Relaxed structures: Pm-3m TbZn(111) on P-3m1 Cs2PtC2(10-10)

4 cells of TbZn(111) on 3 of Cs2PtC2(10-10), with [10-1] along [0001]; the film is strained by +3.7% and −2.6% in the plane and −0.2% along its normal. The learned potential PET-MAD placed the film on the substrate, for up to three pairs of terminations. DFT then relaxed up to 6 Å on each side of the interface, with the rest of the substrate held and the rest of the film rigid, and the same atoms of each slab alone.

The interface (30 C, 30 Cs, 15 Pt, 24 Tb and 24 Zn atoms), relaxed in r2SCAN+rVV10:
123
Lattice="5.1987 0 0 0 16.9145 0 0 0 50.4" pbc="T T F"
Cs 3.608 2.839 7.666
Cs 3.608 8.478 7.666
Cs 3.608 14.116 7.666
Pt 0.29 0.009 9.227
C 2.255 0.009 9.238
Pt 0.29 5.648 9.227
C 2.255 5.647 9.238
Pt 0.29 11.286 9.227
C 2.255 11.285 9.238
C 3.522 0.014 9.258
C 3.522 5.652 9.258
C 3.522 11.29 9.258
Cs 1.432 2.823 10.912
Cs 1.432 8.461 10.912
Cs 1.432 14.1 10.912
Cs 3.76 0 12.48
Cs 3.76 5.638 12.48
Cs 3.76 11.276 12.48
Pt 0 2.819 14.108
C 1.965 2.819 14.108
C 3.234 2.819 14.108
Pt 0 8.457 14.108
C 1.965 8.457 14.108
C 3.234 8.457 14.108
Pt 0 14.095 14.108
C 1.965 14.095 14.108
C 3.234 14.095 14.108
Cs 1.439 0 15.735
Cs 1.439 5.638 15.735
Cs 1.439 11.276 15.735
Cs 3.76 2.819 17.363
Cs 3.76 8.457 17.363
Cs 3.76 14.095 17.363
Pt 0 0 18.991
C 1.965 0 18.991
C 3.234 0 18.991
Pt 0 5.638 18.991
C 1.965 5.638 18.991
C 3.234 5.638 18.991
Pt 0 11.276 18.991
C 1.965 11.276 18.991
C 3.234 11.276 18.991
Cs 1.439 2.819 20.618
Cs 1.439 8.457 20.618
Cs 1.439 14.095 20.618
Cs 3.76 0 22.246
Cs 3.76 5.638 22.246
Cs 3.76 11.276 22.246
Pt 0 2.819 23.873
C 1.965 2.819 23.873
C 3.234 2.819 23.873
Pt 0 8.457 23.873
C 1.965 8.457 23.873
C 3.234 8.457 23.873
Pt 0 14.095 23.873
C 1.965 14.095 23.873
C 3.234 14.095 23.873
Cs 1.516 11.281 25.411
Cs 1.349 5.673 25.63
Cs 1.244 16.864 25.596
Cs 3.439 2.78 27.014
Cs 3.937 14.203 27.069
Cs 4.192 8.337 27.165
C 0.599 11.309 28.587
C 1.864 11.336 28.569
Pt 3.833 11.339 28.7
C 0.913 16.786 28.945
C 4.832 16.797 28.933
Pt 2.876 16.858 29.1
C 4.878 5.742 29.169
C 0.965 5.784 29.176
Pt 2.929 5.658 29.494
Cs 0.668 2.802 29.562
Cs 1.361 13.915 29.942
Cs 1.808 8.811 30.067
Tb 0.084 16.6 31.448
Tb 0.187 6.378 31.541
Tb 3.611 11.756 31.678
Tb 2.961 3.717 31.943
Zn 3.453 14.623 32.85
Zn 0.79 10.461 32.941
Zn 0.243 2.183 32.959
Zn 2.822 6.317 33.015
Tb 2.881 0.642 33.742
Tb 0.716 13.341 33.793
Tb 3.413 9.1 33.869
Tb 0.425 4.8 34.236
Zn 0.806 7.774 34.566
Zn 0.261 16.18 34.665
Zn 3.325 11.984 34.786
Zn 3.057 3.368 34.928
Tb 0.478 1.972 35.945
Tb 0.646 10.547 35.929
Tb 3.08 14.791 35.891
Tb 3.165 6.328 35.954
Zn 3.132 0.681 36.841
Zn 0.485 13.367 36.836
Zn 3.191 9.157 36.892
Zn 0.571 4.839 37.051
Tb 3.148 3.517 37.898
Tb 0.549 7.745 37.898
Tb 3.148 11.974 37.898
Tb 0.549 16.203 37.898
Zn 0.551 2.122 38.927
Zn 3.151 6.351 38.927
Zn 0.551 10.579 38.927
Zn 3.151 14.808 38.927
Tb 3.149 0.719 39.905
Tb 0.55 4.947 39.905
Tb 3.149 9.176 39.905
Tb 0.55 13.405 39.905
Zn 3.152 3.541 41.088
Zn 0.553 7.77 41.088
Zn 3.152 11.999 41.088
Zn 0.553 16.227 41.088
Tb 0.554 2.175 42.003
Tb 3.153 6.404 42.003
Tb 0.554 10.633 42.003
Tb 3.153 14.861 42.003
Zn 3.152 0.879 42.643
Zn 0.552 5.108 42.643
Zn 3.152 9.337 42.643
Zn 0.552 13.565 42.643

The strained slab of Pm-3m TbZn(111) alone (24 Tb and 24 Zn atoms), relaxed in r2SCAN+rVV10:
48
Lattice="5.1987 0 0 0 16.9145 0 0 0 24" pbc="T T F"
Tb 3.135 3.309 6.672
Tb 0.537 7.538 6.672
Tb 3.135 11.765 6.673
Tb 0.536 15.995 6.673
Zn 0.535 1.915 7.557
Zn 3.137 6.144 7.557
Zn 0.535 10.372 7.558
Zn 3.135 14.6 7.557
Tb 3.136 0.55 8.63
Tb 0.538 4.78 8.631
Tb 3.135 9.008 8.631
Tb 0.536 13.237 8.63
Zn 3.138 3.405 9.61
Zn 0.535 7.635 9.61
Zn 3.136 11.863 9.61
Zn 0.536 16.092 9.61
Tb 0.537 2.03 10.639
Tb 3.135 6.259 10.639
Tb 0.536 10.488 10.639
Tb 3.135 14.716 10.639
Zn 3.137 0.639 11.632
Zn 0.535 4.868 11.632
Zn 3.136 9.096 11.632
Zn 0.536 13.325 11.632
Tb 3.135 3.484 12.645
Tb 0.536 7.712 12.645
Tb 3.135 11.941 12.645
Tb 0.536 16.17 12.645
Zn 0.539 2.089 13.675
Zn 3.138 6.317 13.675
Zn 0.539 10.546 13.675
Zn 3.138 14.775 13.675
Tb 3.137 0.686 14.652
Tb 0.537 4.914 14.652
Tb 3.137 9.143 14.652
Tb 0.537 13.371 14.652
Zn 3.14 3.508 15.835
Zn 0.54 7.737 15.835
Zn 3.14 11.966 15.835
Zn 0.54 16.194 15.835
Tb 0.541 2.142 16.75
Tb 3.14 6.371 16.75
Tb 0.541 10.6 16.75
Tb 3.14 14.828 16.75
Zn 3.139 0.846 17.39
Zn 0.54 5.075 17.39
Zn 3.139 9.304 17.39
Zn 0.54 13.532 17.39

The interface (30 C, 30 Cs, 15 Pt, 24 Tb and 24 Zn atoms), relaxed in r2SCAN+rVV10:
123
Lattice="5.1987 0 0 0 16.9145 0 0 0 50.4" pbc="T T F"
Cs 3.608 2.839 6.757
Cs 3.608 8.478 6.757
Cs 3.608 14.116 6.757
Pt 0.29 0.009 8.318
C 2.255 0.009 8.329
C 3.522 0.014 8.349
Pt 0.29 5.648 8.318
C 2.255 5.647 8.329
C 3.522 5.652 8.349
Pt 0.29 11.286 8.318
C 2.255 11.285 8.329
C 3.522 11.29 8.349
Cs 1.432 2.823 10.003
Cs 1.432 8.461 10.003
Cs 1.432 14.1 10.003
Cs 3.76 0 11.572
Cs 3.76 5.638 11.572
Cs 3.76 11.276 11.572
Pt 0 2.819 13.199
C 1.965 2.819 13.199
C 3.234 2.819 13.199
Pt 0 8.457 13.199
C 1.965 8.457 13.199
C 3.234 8.457 13.199
Pt 0 14.095 13.199
C 1.965 14.095 13.199
C 3.234 14.095 13.199
Cs 1.439 0 14.827
Cs 1.439 5.638 14.827
Cs 1.439 11.276 14.827
Cs 3.76 2.819 16.454
Cs 3.76 8.457 16.454
Cs 3.76 14.095 16.454
Pt 0 0 18.082
C 1.965 0 18.082
C 3.234 0 18.082
Pt 0 5.638 18.082
C 1.965 5.638 18.082
C 3.234 5.638 18.082
Pt 0 11.276 18.082
C 1.965 11.276 18.082
C 3.234 11.276 18.082
Cs 1.439 2.819 19.71
Cs 1.439 8.457 19.71
Cs 1.439 14.095 19.71
Cs 3.76 0 21.337
Cs 3.76 5.638 21.337
Cs 3.76 11.276 21.337
Pt 0 2.819 22.965
C 1.965 2.819 22.965
C 3.234 2.819 22.965
Pt 0 8.457 22.965
C 1.965 8.457 22.965
C 3.234 8.457 22.965
Pt 0 14.095 22.965
C 1.965 14.095 22.965
C 3.234 14.095 22.965
Cs 1.453 5.647 24.604
Cs 1.438 11.269 24.6
Cs 1.406 16.912 24.601
Cs 3.684 2.833 26.243
Cs 3.86 8.46 26.187
Cs 3.656 14.076 26.246
Pt 5.029 16.901 27.842
C 1.908 5.681 27.861
C 3.181 5.672 27.876
Pt 5.144 5.685 27.859
C 1.941 11.246 27.855
Pt 5.175 11.237 27.856
C 3.213 11.252 27.873
C 1.795 16.899 27.851
C 3.067 16.903 27.866
Cs 1.238 2.857 29.513
Cs 2.226 8.501 29.629
Cs 1.189 14.021 29.56
Zn 3.065 3.147 32.832
Zn 0.33 7.41 32.804
Zn 2.963 11.714 32.751
Zn 0.46 15.94 32.821
Tb 2.95 6.081 33.526
Tb 0.367 10.368 33.517
Tb 0.438 1.911 33.618
Tb 3.062 14.619 33.581
Zn 2.968 8.978 34.347
Zn 3.037 0.559 34.402
Zn 0.353 4.782 34.392
Zn 0.455 13.231 34.37
Tb 2.993 3.378 35.635
Tb 0.38 7.602 35.591
Tb 3.019 11.812 35.574
Tb 0.422 16.052 35.623
Zn 0.397 1.968 36.612
Zn 2.992 6.21 36.564
Zn 0.414 10.43 36.559
Zn 3.011 14.646 36.589
Tb 3.003 0.58 37.597
Tb 0.398 4.822 37.596
Tb 3.001 9.046 37.584
Tb 0.409 13.262 37.585
Zn 3.003 3.438 38.601
Zn 0.404 7.666 38.601
Zn 3.003 11.895 38.601
Zn 0.404 16.123 38.601
Tb 0.403 2.044 39.61
Tb 3.002 6.272 39.61
Tb 0.403 10.501 39.61
Tb 3.002 14.73 39.61
Zn 3.007 0.647 40.648
Zn 0.408 4.876 40.648
Zn 3.007 9.104 40.648
Zn 0.408 13.333 40.648
Tb 3.01 3.481 41.672
Tb 0.41 7.71 41.672
Tb 3.01 11.938 41.672
Tb 0.41 16.167 41.672
Zn 0.409 2.1 42.723
Zn 3.008 6.329 42.723
Zn 0.409 10.557 42.723
Zn 3.008 14.786 42.723
Tb 3.009 0.687 43.6
Tb 0.41 4.916 43.6
Tb 3.009 9.144 43.6
Tb 0.41 13.373 43.6

The strained slab of Pm-3m TbZn(111) alone (24 Tb and 24 Zn atoms), relaxed in r2SCAN+rVV10:
48
Lattice="5.1987 0 0 0 16.9145 0 0 0 24" pbc="T T F"
Zn 2.994 3.193 6.609
Zn 0.396 7.423 6.61
Zn 2.998 11.652 6.609
Zn 0.403 15.88 6.61
Tb 0.394 1.886 7.331
Tb 2.995 6.114 7.33
Tb 0.398 10.344 7.331
Tb 3.001 14.572 7.331
Zn 2.993 0.534 8.165
Zn 0.396 4.762 8.169
Zn 2.998 8.99 8.167
Zn 0.401 13.22 8.167
Tb 2.995 3.353 9.389
Tb 0.397 7.583 9.389
Tb 2.998 11.809 9.389
Tb 0.396 16.04 9.389
Zn 0.397 1.957 10.351
Zn 2.997 6.185 10.35
Zn 0.399 10.413 10.352
Zn 2.996 14.641 10.352
Tb 2.995 0.565 11.381
Tb 0.396 4.794 11.382
Tb 2.996 9.022 11.382
Tb 0.397 13.251 11.381
Zn 2.996 3.409 12.388
Zn 0.397 7.638 12.388
Zn 2.996 11.866 12.388
Zn 0.397 16.095 12.388
Tb 0.396 2.015 13.397
Tb 2.995 6.244 13.397
Tb 0.396 10.472 13.397
Tb 2.995 14.701 13.397
Zn 3 0.618 14.434
Zn 0.401 4.847 14.434
Zn 3 9.076 14.434
Zn 0.401 13.304 14.434
Tb 3.002 3.452 15.458
Tb 0.403 7.681 15.458
Tb 3.002 11.909 15.458
Tb 0.403 16.138 15.458
Zn 0.402 2.071 16.509
Zn 3.001 6.3 16.509
Zn 0.402 10.529 16.509
Zn 3.001 14.757 16.509
Tb 3.002 0.658 17.386
Tb 0.402 4.887 17.386
Tb 3.002 9.116 17.386
Tb 0.402 13.344 17.386
